Relaxed structures from a DFT study of an adlayer of N(CH3)2 on Mo/N-terminated β-Mo2N(001)

They can include metastable forms and reference structures, such as a clean host or a free molecule. Learned potentials proposed many of the starting structures, and made any amorphous part.

A slab (C4H12Mo72N38), relaxed in rev-vdW-DF2 with the first 72 atoms held:
126
Lattice="12.0037 0 0 -3.0009 9.0027 0 0 0 27.5" pbc="T T F"
Mo 1.511 1.5 6
Mo 7.512 1.5 6
Mo -1.49 4.501 6
Mo 4.511 4.501 6
Mo 1.51 7.502 6
Mo 7.512 7.502 6
N 0.01 0 6.094
N 6.012 0 6.094
N 3.011 3.001 6.094
N 9.013 3.001 6.094
N 0.01 6.002 6.094
N 6.012 6.002 6.094
Mo 4.511 1.5 6.189
Mo 10.513 1.5 6.189
Mo 1.511 4.501 6.189
Mo 7.512 4.501 6.189
Mo -1.49 7.502 6.189
Mo 4.511 7.502 6.189
Mo 3.011 0 7.997
Mo 9.013 0 7.997
Mo 0.01 3.001 7.997
Mo 6.012 3.001 7.997
Mo 3.011 6.002 7.997
Mo 9.013 6.002 7.997
N 1.511 1.5 8.091
N 7.512 1.5 8.091
N -1.49 4.501 8.091
N 4.511 4.501 8.091
N 1.51 7.502 8.091
N 7.512 7.502 8.091
Mo 0.01 0 8.185
Mo 6.012 0 8.185
Mo 3.011 3.001 8.185
Mo 9.013 3.001 8.185
Mo 0.01 6.002 8.185
Mo 6.012 6.002 8.185
Mo 4.511 1.5 9.993
Mo 10.513 1.5 9.993
Mo 1.511 4.501 9.993
Mo 7.512 4.501 9.993
Mo -1.49 7.502 9.993
Mo 4.511 7.502 9.993
N 3.011 0 10.088
N 9.013 0 10.088
N 0.01 3.001 10.088
N 6.012 3.001 10.088
N 3.011 6.002 10.088
N 9.013 6.002 10.088
Mo 1.511 1.5 10.182
Mo 7.512 1.5 10.182
Mo -1.49 4.501 10.182
Mo 4.511 4.501 10.182
Mo 1.51 7.502 10.182
Mo 7.512 7.502 10.182
Mo 0.01 0 11.99
Mo 6.012 0 11.99
Mo 3.011 3.001 11.99
Mo 9.013 3.001 11.99
Mo 0.01 6.002 11.99
Mo 6.012 6.002 11.99
N 4.511 1.5 12.084
N 10.513 1.5 12.084
N 1.511 4.501 12.084
N 7.512 4.501 12.084
N -1.49 7.502 12.084
N 4.511 7.502 12.084
Mo 3.011 0 12.178
Mo 9.013 0 12.178
Mo 0.01 3.001 12.178
Mo 6.012 3.001 12.178
Mo 3.011 6.002 12.178
Mo 9.013 6.002 12.178
N 0 0.002 14.033
N 0.016 6.005 14.047
N 6.018 0.002 14.055
Mo 1.511 1.483 14.119
N 3.02 3.002 14.063
N 9.012 2.997 14.066
Mo -1.488 4.486 14.148
N 6.013 5.995 14.053
Mo 7.512 7.527 14.083
Mo 7.515 1.507 14.172
Mo 4.545 4.515 14.193
Mo -1.482 7.502 14.246
Mo 1.508 7.513 14.157
Mo 4.544 1.538 14.255
Mo 10.543 1.495 14.26
Mo 1.518 4.511 14.259
Mo 7.499 4.508 14.277
Mo 4.518 7.516 14.267
Mo 8.992 5.945 15.924
Mo 5.97 0.05 16.045
Mo -0.011 3.003 15.959
Mo 5.998 2.991 16.017
Mo 0.014 5.966 16.035
Mo 2.963 5.979 15.968
Mo 9.024 2.974 16.057
Mo 3.068 3.06 16.055
Mo 5.946 6.116 16.14
N 7.622 7.509 16.147
Mo 5.955 8.875 16.061
Mo -2.799 8.988 16.115
Mo -0.093 8.96 16.063
N 1.55 1.638 16.209
N 7.509 1.502 16.346
N 10.504 4.485 16.323
N 1.501 7.498 16.314
N 4.542 4.541 16.372
H -1.406 6.512 17.908
H 3.538 7.505 17.941
N 5.672 7.525 17.871
N -1.401 8.646 17.877
H 7.728 7.546 18.432
H 1.572 1.689 18.498
C -1.296 7.374 18.598
C 4.412 7.559 18.621
C 1.633 0.684 18.928
C 6.737 7.558 18.894
H -0.323 7.285 19.12
H 4.323 8.489 19.215
H 4.337 6.702 19.319
H -2.093 7.27 19.361
H 2.567 0.611 19.517
H 6.652 8.475 19.509
H 0.78 0.551 19.622
H 6.649 6.684 19.569

A slab (C6H18Mo72N39), relaxed in rev-vdW-DF2 with the first 72 atoms held:
135
Lattice="12.0037 0 0 -3.0009 9.0027 0 0 0 27.5" pbc="T T F"
Mo 1.511 1.5 6
Mo 7.512 1.5 6
Mo -1.49 4.501 6
Mo 4.511 4.501 6
Mo 1.51 7.502 6
Mo 7.512 7.502 6
N 0.01 0 6.094
N 6.012 0 6.094
N 3.011 3.001 6.094
N 9.013 3.001 6.094
N 0.01 6.002 6.094
N 6.012 6.002 6.094
Mo 4.511 1.5 6.189
Mo 10.513 1.5 6.189
Mo 1.511 4.501 6.189
Mo 7.512 4.501 6.189
Mo -1.49 7.502 6.189
Mo 4.511 7.502 6.189
Mo 3.011 0 7.997
Mo 9.013 0 7.997
Mo 0.01 3.001 7.997
Mo 6.012 3.001 7.997
Mo 3.011 6.002 7.997
Mo 9.013 6.002 7.997
N 1.511 1.5 8.091
N 7.512 1.5 8.091
N -1.49 4.501 8.091
N 4.511 4.501 8.091
N 1.51 7.502 8.091
N 7.512 7.502 8.091
Mo 0.01 0 8.185
Mo 6.012 0 8.185
Mo 3.011 3.001 8.185
Mo 9.013 3.001 8.185
Mo 0.01 6.002 8.185
Mo 6.012 6.002 8.185
Mo 4.511 1.5 9.993
Mo 10.513 1.5 9.993
Mo 1.511 4.501 9.993
Mo 7.512 4.501 9.993
Mo -1.49 7.502 9.993
Mo 4.511 7.502 9.993
N 3.011 0 10.088
N 9.013 0 10.088
N 0.01 3.001 10.088
N 6.012 3.001 10.088
N 3.011 6.002 10.088
N 9.013 6.002 10.088
Mo 1.511 1.5 10.182
Mo 7.512 1.5 10.182
Mo -1.49 4.501 10.182
Mo 4.511 4.501 10.182
Mo 1.51 7.502 10.182
Mo 7.512 7.502 10.182
Mo 0.01 0 11.99
Mo 6.012 0 11.99
Mo 3.011 3.001 11.99
Mo 9.013 3.001 11.99
Mo 0.01 6.002 11.99
Mo 6.012 6.002 11.99
N 4.511 1.5 12.084
N 10.513 1.5 12.084
N 1.511 4.501 12.084
N 7.512 4.501 12.084
N -1.49 7.502 12.084
N 4.511 7.502 12.084
Mo 3.011 0 12.178
Mo 9.013 0 12.178
Mo 0.01 3.001 12.178
Mo 6.012 3.001 12.178
Mo 3.011 6.002 12.178
Mo 9.013 6.002 12.178
N 0.011 0.007 14.035
N 0.006 6 14.049
N 6.01 5.993 14.038
N 3.012 8.993 14.041
N 3.011 3.008 14.062
N 9.011 2.999 14.068
Mo 1.518 7.516 14.072
Mo 7.509 7.494 14.091
Mo 1.526 1.499 14.164
Mo 4.515 1.531 14.248
Mo 7.521 1.476 14.161
Mo 10.523 1.532 14.239
Mo -1.439 4.502 14.184
Mo 4.565 4.497 14.191
Mo 7.531 4.543 14.25
Mo 1.504 4.527 14.269
Mo -1.492 7.531 14.257
Mo 4.495 7.532 14.271
Mo 8.995 5.941 15.939
Mo -0.036 0.124 16.019
Mo -0.008 2.994 16.003
Mo 2.995 5.978 15.95
Mo -0.077 8.851 16.019
Mo 5.949 0.279 16.119
Mo 5.98 2.941 16.062
Mo 2.969 3.051 16.057
Mo 9.05 3.062 16.056
Mo -0.058 6.104 16.125
Mo 5.953 6.111 16.116
N 1.611 7.527 16.136
Mo 5.943 8.85 16.062
N 7.612 7.489 16.172
N 1.52 1.525 16.336
N 7.655 1.535 16.264
N 4.52 4.507 16.346
N -1.448 4.523 16.375
N 5.617 1.735 17.896
H 3.482 1.788 17.924
H 3.494 7.085 17.874
H 9.518 7.302 17.866
N 5.602 7.398 17.873
N -0.371 7.48 17.852
H 7.648 1.583 18.544
H 1.649 7.735 18.464
H 7.608 7.716 18.497
C 4.351 2.003 18.582
C 4.344 7.173 18.58
C -1.64 7.408 18.572
C 6.653 1.807 18.945
H 4.301 3.049 18.944
C 0.67 7.517 18.895
C 6.625 7.514 18.928
H 4.386 6.246 19.185
H -1.824 8.322 19.173
H -1.669 6.539 19.259
H 4.092 8.011 19.258
H 6.68 2.816 19.402
H 0.722 6.55 19.434
H 4.215 1.343 19.46
H 6.685 6.58 19.523
H 0.438 8.302 19.64
H 6.373 8.342 19.617
H 6.428 1.084 19.754

A slab (C6H18Mo72N39), relaxed in rev-vdW-DF2 with the first 72 atoms held:
135
Lattice="12.0037 0 0 -3.0009 9.0027 0 0 0 27.5" pbc="T T F"
Mo 1.511 1.5 6
Mo 7.512 1.5 6
Mo -1.49 4.501 6
Mo 4.511 4.501 6
Mo 1.51 7.502 6
Mo 7.512 7.502 6
N 0.01 0 6.094
N 6.012 0 6.094
N 3.011 3.001 6.094
N 9.013 3.001 6.094
N 0.01 6.002 6.094
N 6.012 6.002 6.094
Mo 4.511 1.5 6.189
Mo 10.513 1.5 6.189
Mo 1.511 4.501 6.189
Mo 7.512 4.501 6.189
Mo -1.49 7.502 6.189
Mo 4.511 7.502 6.189
Mo 3.011 0 7.997
Mo 9.013 0 7.997
Mo 0.01 3.001 7.997
Mo 6.012 3.001 7.997
Mo 3.011 6.002 7.997
Mo 9.013 6.002 7.997
N 1.511 1.5 8.091
N 7.512 1.5 8.091
N -1.49 4.501 8.091
N 4.511 4.501 8.091
N 1.51 7.502 8.091
N 7.512 7.502 8.091
Mo 0.01 0 8.185
Mo 6.012 0 8.185
Mo 3.011 3.001 8.185
Mo 9.013 3.001 8.185
Mo 0.01 6.002 8.185
Mo 6.012 6.002 8.185
Mo 4.511 1.5 9.993
Mo 10.513 1.5 9.993
Mo 1.511 4.501 9.993
Mo 7.512 4.501 9.993
Mo -1.49 7.502 9.993
Mo 4.511 7.502 9.993
N 3.011 0 10.088
N 9.013 0 10.088
N 0.01 3.001 10.088
N 6.012 3.001 10.088
N 3.011 6.002 10.088
N 9.013 6.002 10.088
Mo 1.511 1.5 10.182
Mo 7.512 1.5 10.182
Mo -1.49 4.501 10.182
Mo 4.511 4.501 10.182
Mo 1.51 7.502 10.182
Mo 7.512 7.502 10.182
Mo 0.01 0 11.99
Mo 6.012 0 11.99
Mo 3.011 3.001 11.99
Mo 9.013 3.001 11.99
Mo 0.01 6.002 11.99
Mo 6.012 6.002 11.99
N 4.511 1.5 12.084
N 10.513 1.5 12.084
N 1.511 4.501 12.084
N 7.512 4.501 12.084
N -1.49 7.502 12.084
N 4.511 7.502 12.084
Mo 3.011 0 12.178
Mo 9.013 0 12.178
Mo 0.01 3.001 12.178
Mo 6.012 3.001 12.178
Mo 3.011 6.002 12.178
Mo 9.013 6.002 12.178
N 6.011 0.002 14.047
N 9.011 3.002 14.047
N 0.009 6.003 14.047
N 0.015 0.013 14.05
Mo 7.539 1.495 14.117
N 3.016 3.014 14.051
Mo -1.464 4.496 14.116
N 6.017 6.015 14.051
Mo 1.537 7.497 14.117
Mo 1.536 1.491 14.158
Mo 4.523 1.541 14.248
Mo 4.537 4.492 14.158
Mo 7.524 4.542 14.248
Mo -1.479 7.543 14.248
Mo 7.538 7.492 14.158
Mo 10.492 1.524 14.262
Mo 1.489 4.525 14.262
Mo 4.491 7.526 14.262
Mo 11.943 0.07 16.041
Mo 5.966 2.883 16.009
Mo 0.007 2.972 15.987
Mo 2.941 3.072 16.041
Mo 8.967 5.883 16.009
Mo 3.008 5.973 15.987
Mo 5.941 6.073 16.041
Mo -0.036 8.885 16.009
Mo 6.009 8.974 15.987
Mo 5.981 0.187 16.118
Mo 8.981 3.188 16.117
Mo -0.021 6.189 16.117
N 7.65 1.534 16.202
N -1.353 4.534 16.2
N 1.649 7.536 16.201
N 1.52 1.486 16.317
N 4.521 4.487 16.318
N 7.522 7.488 16.318
N 5.639 1.647 17.862
H 3.506 1.8 17.913
N 8.642 4.647 17.862
H 6.509 4.798 17.915
N -0.362 7.649 17.861
H -2.495 7.801 17.912
H 7.675 1.477 18.495
H -1.325 4.478 18.493
H 1.674 7.48 18.494
C 4.389 1.939 18.571
C 7.392 4.938 18.572
C -1.612 7.94 18.571
C 6.664 1.513 18.917
C 9.668 4.513 18.916
C 0.663 7.516 18.917
H 4.39 2.971 18.973
H 7.393 5.97 18.973
H -1.612 8.971 18.973
H 4.231 1.253 19.423
H 7.236 4.252 19.425
H -1.771 7.253 19.422
H 6.493 0.586 19.497
H 9.498 3.586 19.496
H 0.493 6.589 19.497
H 6.61 2.358 19.63
H 9.614 5.357 19.629
H 0.609 8.361 19.629

A slab (C6H18Mo72N39), relaxed in rev-vdW-DF2 with the first 72 atoms held:
135
Lattice="12.0037 0 0 -3.0009 9.0027 0 0 0 27.5" pbc="T T F"
Mo 1.511 1.5 6
Mo 7.512 1.5 6
Mo -1.49 4.501 6
Mo 4.511 4.501 6
Mo 1.51 7.502 6
Mo 7.512 7.502 6
N 0.01 0 6.094
N 6.012 0 6.094
N 3.011 3.001 6.094
N 9.013 3.001 6.094
N 0.01 6.002 6.094
N 6.012 6.002 6.094
Mo 4.511 1.5 6.189
Mo 10.513 1.5 6.189
Mo 1.511 4.501 6.189
Mo 7.512 4.501 6.189
Mo -1.49 7.502 6.189
Mo 4.511 7.502 6.189
Mo 3.011 0 7.997
Mo 9.013 0 7.997
Mo 0.01 3.001 7.997
Mo 6.012 3.001 7.997
Mo 3.011 6.002 7.997
Mo 9.013 6.002 7.997
N 1.511 1.5 8.091
N 7.512 1.5 8.091
N -1.49 4.501 8.091
N 4.511 4.501 8.091
N 1.51 7.502 8.091
N 7.512 7.502 8.091
Mo 0.01 0 8.185
Mo 6.012 0 8.185
Mo 3.011 3.001 8.185
Mo 9.013 3.001 8.185
Mo 0.01 6.002 8.185
Mo 6.012 6.002 8.185
Mo 4.511 1.5 9.993
Mo 10.513 1.5 9.993
Mo 1.511 4.501 9.993
Mo 7.512 4.501 9.993
Mo -1.49 7.502 9.993
Mo 4.511 7.502 9.993
N 3.011 0 10.088
N 9.013 0 10.088
N 0.01 3.001 10.088
N 6.012 3.001 10.088
N 3.011 6.002 10.088
N 9.013 6.002 10.088
Mo 1.511 1.5 10.182
Mo 7.512 1.5 10.182
Mo -1.49 4.501 10.182
Mo 4.511 4.501 10.182
Mo 1.51 7.502 10.182
Mo 7.512 7.502 10.182
Mo 0.01 0 11.99
Mo 6.012 0 11.99
Mo 3.011 3.001 11.99
Mo 9.013 3.001 11.99
Mo 0.01 6.002 11.99
Mo 6.012 6.002 11.99
N 4.511 1.5 12.084
N 10.513 1.5 12.084
N 1.511 4.501 12.084
N 7.512 4.501 12.084
N -1.49 7.502 12.084
N 4.511 7.502 12.084
Mo 3.011 0 12.178
Mo 9.013 0 12.178
Mo 0.01 3.001 12.178
Mo 6.012 3.001 12.178
Mo 3.011 6.002 12.178
Mo 9.013 6.002 12.178
N 0.013 0.007 14.039
N 6.015 0.008 14.04
N 9.016 3.005 14.047
N 0.01 5.991 14.048
N 6.012 6.002 14.044
Mo 7.487 1.502 14.076
N 3.012 3.004 14.073
Mo 1.525 7.513 14.114
Mo 7.506 7.514 14.111
Mo 1.477 1.498 14.179
Mo 1.482 4.457 14.247
Mo 4.478 4.527 14.176
Mo 10.465 4.491 14.197
Mo -1.479 7.484 14.243
Mo 4.518 7.481 14.245
Mo 4.531 1.477 14.263
Mo 10.525 1.468 14.28
Mo 7.497 4.459 14.252
Mo 3.052 0.061 15.942
Mo 9.092 0.183 16.024
Mo 0.048 3.011 15.985
Mo 6.006 3.02 15.978
Mo 0.011 5.898 16.03
Mo 6.018 5.894 16.039
Mo 3.038 6.085 16.04
N 7.401 1.501 16.147
Mo 3.038 2.95 16.063
Mo 9.059 2.918 16.126
Mo 9.052 6.102 16.058
Mo -2.863 8.806 16.115
Mo 3.055 8.795 16.115
N 1.39 7.473 16.209
N 7.407 7.508 16.193
N 1.494 1.484 16.341
N 4.468 4.477 16.35
N 10.49 4.468 16.365
H 5.534 7.161 17.821
N 9.354 1.641 17.887
H -0.475 7.227 17.879
N 3.415 7.314 17.861
N 9.411 7.378 17.874
H -0.518 1.779 17.969
H 7.304 1.434 18.455
C 4.686 7.027 18.525
H 1.421 7.578 18.543
H 7.4 7.643 18.509
C 10.6 1.848 18.631
C -1.329 7.192 18.584
C 8.285 1.628 18.904
H 4.704 6.004 18.949
C 2.409 7.338 18.939
C 8.372 7.36 18.919
H 10.606 2.838 19.129
H -1.303 6.227 19.128
H 4.891 7.738 19.35
H -1.149 8.002 19.32
H 10.738 1.08 19.415
H 8.239 2.599 19.435
H 8.29 6.355 19.377
H 2.358 6.36 19.457
H 8.487 0.846 19.662
H 2.676 8.108 19.689
H 8.63 8.074 19.726

A slab (C6H18Mo72N39), relaxed in rev-vdW-DF2 with the first 72 atoms held:
135
Lattice="12.0037 0 0 -3.0009 9.0027 0 0 0 27.5" pbc="T T F"
Mo 1.511 1.5 6
Mo 7.512 1.5 6
Mo -1.49 4.501 6
Mo 4.511 4.501 6
Mo 1.51 7.502 6
Mo 7.512 7.502 6
N 0.01 0 6.094
N 6.012 0 6.094
N 3.011 3.001 6.094
N 9.013 3.001 6.094
N 0.01 6.002 6.094
N 6.012 6.002 6.094
Mo 4.511 1.5 6.189
Mo 10.513 1.5 6.189
Mo 1.511 4.501 6.189
Mo 7.512 4.501 6.189
Mo -1.49 7.502 6.189
Mo 4.511 7.502 6.189
Mo 3.011 0 7.997
Mo 9.013 0 7.997
Mo 0.01 3.001 7.997
Mo 6.012 3.001 7.997
Mo 3.011 6.002 7.997
Mo 9.013 6.002 7.997
N 1.511 1.5 8.091
N 7.512 1.5 8.091
N -1.49 4.501 8.091
N 4.511 4.501 8.091
N 1.51 7.502 8.091
N 7.512 7.502 8.091
Mo 0.01 0 8.185
Mo 6.012 0 8.185
Mo 3.011 3.001 8.185
Mo 9.013 3.001 8.185
Mo 0.01 6.002 8.185
Mo 6.012 6.002 8.185
Mo 4.511 1.5 9.993
Mo 10.513 1.5 9.993
Mo 1.511 4.501 9.993
Mo 7.512 4.501 9.993
Mo -1.49 7.502 9.993
Mo 4.511 7.502 9.993
N 3.011 0 10.088
N 9.013 0 10.088
N 0.01 3.001 10.088
N 6.012 3.001 10.088
N 3.011 6.002 10.088
N 9.013 6.002 10.088
Mo 1.511 1.5 10.182
Mo 7.512 1.5 10.182
Mo -1.49 4.501 10.182
Mo 4.511 4.501 10.182
Mo 1.51 7.502 10.182
Mo 7.512 7.502 10.182
Mo 0.01 0 11.99
Mo 6.012 0 11.99
Mo 3.011 3.001 11.99
Mo 9.013 3.001 11.99
Mo 0.01 6.002 11.99
Mo 6.012 6.002 11.99
N 4.511 1.5 12.084
N 10.513 1.5 12.084
N 1.511 4.501 12.084
N 7.512 4.501 12.084
N -1.49 7.502 12.084
N 4.511 7.502 12.084
Mo 3.011 0 12.178
Mo 9.013 0 12.178
Mo 0.01 3.001 12.178
Mo 6.012 3.001 12.178
Mo 3.011 6.002 12.178
Mo 9.013 6.002 12.178
N 6.013 0.011 14.036
N 3.012 2.995 14.032
N -2.998 8.992 14.044
Mo 1.522 1.526 14.138
Mo 7.489 1.489 14.101
N 9.014 3.003 14.052
N 0.014 5.998 14.059
N 6.006 5.992 14.053
Mo 1.516 7.519 14.114
Mo 4.469 4.494 14.163
Mo 10.476 4.493 14.184
Mo -1.483 7.489 14.247
Mo 7.493 7.506 14.163
Mo 4.533 1.502 14.284
Mo 10.514 1.477 14.257
Mo 1.507 4.47 14.252
Mo 7.518 4.475 14.269
Mo 4.506 7.476 14.253
Mo 0.025 3.024 15.938
Mo 2.995 0.009 15.958
Mo 9.097 0.167 16.037
Mo 6.028 3.038 15.988
Mo -0.034 5.932 16.045
Mo 6.087 5.984 16.042
Mo 9.033 6.002 15.995
Mo 3.058 6.095 16.029
Mo -2.935 8.913 16.025
Mo 9.086 2.912 16.131
Mo 3.055 8.793 16.114
N 7.414 1.494 16.169
Mo 3.071 2.944 16.164
N 1.383 7.472 16.198
N 1.472 1.517 16.253
N 4.507 4.549 16.288
N 7.53 7.5 16.332
N 10.487 4.473 16.374
N 9.41 1.567 17.868
H -0.463 1.676 17.895
N 3.37 7.325 17.876
H 5.505 7.295 17.924
H 3.326 0.407 18.131
N 3.431 2.561 18.165
H 5.586 2.664 18.157
H 7.376 1.38 18.483
H 1.323 7.36 18.486
C 10.68 1.647 18.593
C 4.633 7.143 18.594
H 1.862 1.263 18.719
C 2.957 1.325 18.718
C 4.662 3.021 18.739
H 4.725 4.116 18.752
C 8.365 1.582 18.909
C 2.325 7.255 18.916
H 4.692 6.139 19.056
H 10.727 2.556 19.225
H 10.827 0.768 19.253
H 8.336 2.564 19.42
H 4.746 7.882 19.409
H 2.373 6.287 19.452
H 8.579 0.815 19.677
H 3.331 1.15 19.743
H 2.471 8.062 19.663
H 4.822 2.636 19.763

A slab (C8H24Mo72N40), relaxed in rev-vdW-DF2 with the first 72 atoms held:
144
Lattice="12.0037 0 0 -3.0009 9.0027 0 0 0 27.5" pbc="T T F"
Mo 1.511 1.5 6
Mo 7.512 1.5 6
Mo -1.49 4.501 6
Mo 4.511 4.501 6
Mo 1.51 7.502 6
Mo 7.512 7.502 6
N 0.01 0 6.094
N 6.012 0 6.094
N 3.011 3.001 6.094
N 9.013 3.001 6.094
N 0.01 6.002 6.094
N 6.012 6.002 6.094
Mo 4.511 1.5 6.189
Mo 10.513 1.5 6.189
Mo 1.511 4.501 6.189
Mo 7.512 4.501 6.189
Mo -1.49 7.502 6.189
Mo 4.511 7.502 6.189
Mo 3.011 0 7.997
Mo 9.013 0 7.997
Mo 0.01 3.001 7.997
Mo 6.012 3.001 7.997
Mo 3.011 6.002 7.997
Mo 9.013 6.002 7.997
N 1.511 1.5 8.091
N 7.512 1.5 8.091
N -1.49 4.501 8.091
N 4.511 4.501 8.091
N 1.51 7.502 8.091
N 7.512 7.502 8.091
Mo 0.01 0 8.185
Mo 6.012 0 8.185
Mo 3.011 3.001 8.185
Mo 9.013 3.001 8.185
Mo 0.01 6.002 8.185
Mo 6.012 6.002 8.185
Mo 4.511 1.5 9.993
Mo 10.513 1.5 9.993
Mo 1.511 4.501 9.993
Mo 7.512 4.501 9.993
Mo -1.49 7.502 9.993
Mo 4.511 7.502 9.993
N 3.011 0 10.088
N 9.013 0 10.088
N 0.01 3.001 10.088
N 6.012 3.001 10.088
N 3.011 6.002 10.088
N 9.013 6.002 10.088
Mo 1.511 1.5 10.182
Mo 7.512 1.5 10.182
Mo -1.49 4.501 10.182
Mo 4.511 4.501 10.182
Mo 1.51 7.502 10.182
Mo 7.512 7.502 10.182
Mo 0.01 0 11.99
Mo 6.012 0 11.99
Mo 3.011 3.001 11.99
Mo 9.013 3.001 11.99
Mo 0.01 6.002 11.99
Mo 6.012 6.002 11.99
N 4.511 1.5 12.084
N 10.513 1.5 12.084
N 1.511 4.501 12.084
N 7.512 4.501 12.084
N -1.49 7.502 12.084
N 4.511 7.502 12.084
Mo 3.011 0 12.178
Mo 9.013 0 12.178
Mo 0.01 3.001 12.178
Mo 6.012 3.001 12.178
Mo 3.011 6.002 12.178
Mo 9.013 6.002 12.178
N 0.008 5.997 14.044
N 6.009 5.997 14.044
N -2.991 8.994 14.033
N 3.01 8.994 14.033
Mo 1.512 1.484 14.141
Mo 7.514 1.484 14.14
N 3.011 3.004 14.054
N 9.013 3.005 14.054
Mo 1.524 7.51 14.085
Mo 7.525 7.51 14.085
Mo 4.507 1.526 14.239
Mo 10.509 1.526 14.239
Mo -1.431 4.5 14.194
Mo 4.571 4.5 14.195
Mo 1.536 4.552 14.248
Mo 7.537 4.552 14.248
Mo -1.501 7.542 14.272
Mo 4.501 7.542 14.271
Mo 3.01 3.1 16.041
Mo 9.012 3.101 16.04
Mo 2.99 5.967 15.951
Mo 8.992 5.968 15.95
Mo -0.081 8.83 16.023
Mo 5.921 8.83 16.022
Mo -0.076 0.266 16.105
Mo 5.925 0.267 16.106
Mo -0.015 2.933 16.058
Mo 5.986 2.933 16.058
Mo -0.037 6.099 16.12
Mo 5.965 6.099 16.12
N 1.636 1.528 16.238
N 7.637 1.528 16.238
N 1.616 7.519 16.157
N 7.617 7.519 16.157
N -1.455 4.532 16.361
N 4.547 4.532 16.362
N -0.395 1.713 17.888
N 5.607 1.712 17.889
H 3.489 1.879 17.885
H 9.491 1.88 17.883
H 3.514 7.067 17.901
H 9.516 7.067 17.905
N -0.378 7.382 17.876
N 5.622 7.384 17.875
H 1.6 1.394 18.549
H 7.602 1.394 18.549
H 1.623 7.772 18.482
H 7.623 7.773 18.482
C 4.349 2.013 18.57
C 10.351 2.013 18.569
C -1.625 7.136 18.598
C 4.375 7.141 18.596
C 0.634 1.719 18.944
C 6.636 1.719 18.944
C 0.665 7.468 18.912
C 6.665 7.47 18.912
H 4.344 3.041 18.983
H 10.345 3.042 18.982
H -1.571 6.19 19.173
H 4.428 6.197 19.176
H -1.863 7.952 19.307
H 4.134 7.961 19.3
H 4.159 1.313 19.408
H 10.159 1.313 19.407
H 0.75 2.729 19.386
H 6.752 2.73 19.384
H 0.798 6.493 19.424
H 6.798 6.495 19.424
H 0.378 8.211 19.682
H 6.379 8.214 19.681
H 0.343 1.029 19.761
H 6.345 1.031 19.763

A slab (C8H24Mo72N40), relaxed in rev-vdW-DF2 with the first 72 atoms held:
144
Lattice="12.0037 0 0 -3.0009 9.0027 0 0 0 27.5" pbc="T T F"
Mo 1.511 1.5 6
Mo 7.512 1.5 6
Mo -1.49 4.501 6
Mo 4.511 4.501 6
Mo 1.51 7.502 6
Mo 7.512 7.502 6
N 0.01 0 6.094
N 6.012 0 6.094
N 3.011 3.001 6.094
N 9.013 3.001 6.094
N 0.01 6.002 6.094
N 6.012 6.002 6.094
Mo 4.511 1.5 6.189
Mo 10.513 1.5 6.189
Mo 1.511 4.501 6.189
Mo 7.512 4.501 6.189
Mo -1.49 7.502 6.189
Mo 4.511 7.502 6.189
Mo 3.011 0 7.997
Mo 9.013 0 7.997
Mo 0.01 3.001 7.997
Mo 6.012 3.001 7.997
Mo 3.011 6.002 7.997
Mo 9.013 6.002 7.997
N 1.511 1.5 8.091
N 7.512 1.5 8.091
N -1.49 4.501 8.091
N 4.511 4.501 8.091
N 1.51 7.502 8.091
N 7.512 7.502 8.091
Mo 0.01 0 8.185
Mo 6.012 0 8.185
Mo 3.011 3.001 8.185
Mo 9.013 3.001 8.185
Mo 0.01 6.002 8.185
Mo 6.012 6.002 8.185
Mo 4.511 1.5 9.993
Mo 10.513 1.5 9.993
Mo 1.511 4.501 9.993
Mo 7.512 4.501 9.993
Mo -1.49 7.502 9.993
Mo 4.511 7.502 9.993
N 3.011 0 10.088
N 9.013 0 10.088
N 0.01 3.001 10.088
N 6.012 3.001 10.088
N 3.011 6.002 10.088
N 9.013 6.002 10.088
Mo 1.511 1.5 10.182
Mo 7.512 1.5 10.182
Mo -1.49 4.501 10.182
Mo 4.511 4.501 10.182
Mo 1.51 7.502 10.182
Mo 7.512 7.502 10.182
Mo 0.01 0 11.99
Mo 6.012 0 11.99
Mo 3.011 3.001 11.99
Mo 9.013 3.001 11.99
Mo 0.01 6.002 11.99
Mo 6.012 6.002 11.99
N 4.511 1.5 12.084
N 10.513 1.5 12.084
N 1.511 4.501 12.084
N 7.512 4.501 12.084
N -1.49 7.502 12.084
N 4.511 7.502 12.084
Mo 3.011 0 12.178
Mo 9.013 0 12.178
Mo 0.01 3.001 12.178
Mo 6.012 3.001 12.178
Mo 3.011 6.002 12.178
Mo 9.013 6.002 12.178
N 3.008 2.995 14.045
N 9.01 2.995 14.045
N 0.01 5.993 14.033
N 6.012 5.993 14.033
N 0.01 0.003 14.054
N 6.012 0.003 14.054
Mo -1.478 4.511 14.083
Mo 4.524 4.511 14.082
Mo 1.512 7.485 14.14
Mo 7.514 7.485 14.141
Mo 1.571 1.498 14.195
Mo 7.573 1.498 14.195
Mo 4.537 1.552 14.247
Mo 10.539 1.552 14.248
Mo -1.494 7.528 14.239
Mo 4.507 7.528 14.239
Mo 1.502 4.543 14.271
Mo 7.504 4.543 14.271
Mo -0.011 2.968 15.949
Mo 5.991 2.968 15.949
Mo 0.009 0.103 16.041
Mo 6.011 0.103 16.04
Mo 2.921 5.829 16.023
Mo 8.923 5.829 16.022
Mo 2.965 3.099 16.12
Mo 8.967 3.099 16.121
Mo -0.074 6.268 16.105
Mo 5.927 6.27 16.105
Mo -0.015 8.935 16.057
Mo 5.986 8.935 16.057
N -1.384 4.519 16.156
N 4.617 4.518 16.155
N 1.637 7.531 16.238
N 7.638 7.532 16.238
N 1.547 1.532 16.362
N 7.548 1.533 16.362
H 0.519 4.076 17.911
H 6.519 4.074 17.91
N 2.627 4.385 17.876
N 8.628 4.386 17.875
N -0.393 7.714 17.888
N 5.608 7.716 17.888
H -2.511 7.876 17.883
H 3.489 7.879 17.884
H -1.373 4.775 18.477
H 4.63 4.772 18.475
H 1.602 7.4 18.547
H 7.604 7.405 18.548
C 1.382 4.141 18.602
C 7.382 4.145 18.601
C -1.651 8.012 18.569
C 4.35 8.016 18.569
C 3.673 4.47 18.909
C 9.673 4.473 18.909
C 0.635 7.72 18.943
C 6.636 7.725 18.943
H 1.342 0.039 18.979
H 7.344 0.043 18.978
H 1.434 3.194 19.177
H 7.434 3.202 19.181
H 1.151 4.957 19.314
H 7.15 4.965 19.308
H 3.807 3.496 19.422
H 9.806 3.5 19.424
H -1.842 7.314 19.408
H 4.159 7.32 19.41
H 0.747 8.729 19.388
H 6.747 8.734 19.387
H 3.389 5.214 19.679
H 9.388 5.219 19.678
H 0.346 7.027 19.759
H 6.349 7.032 19.76
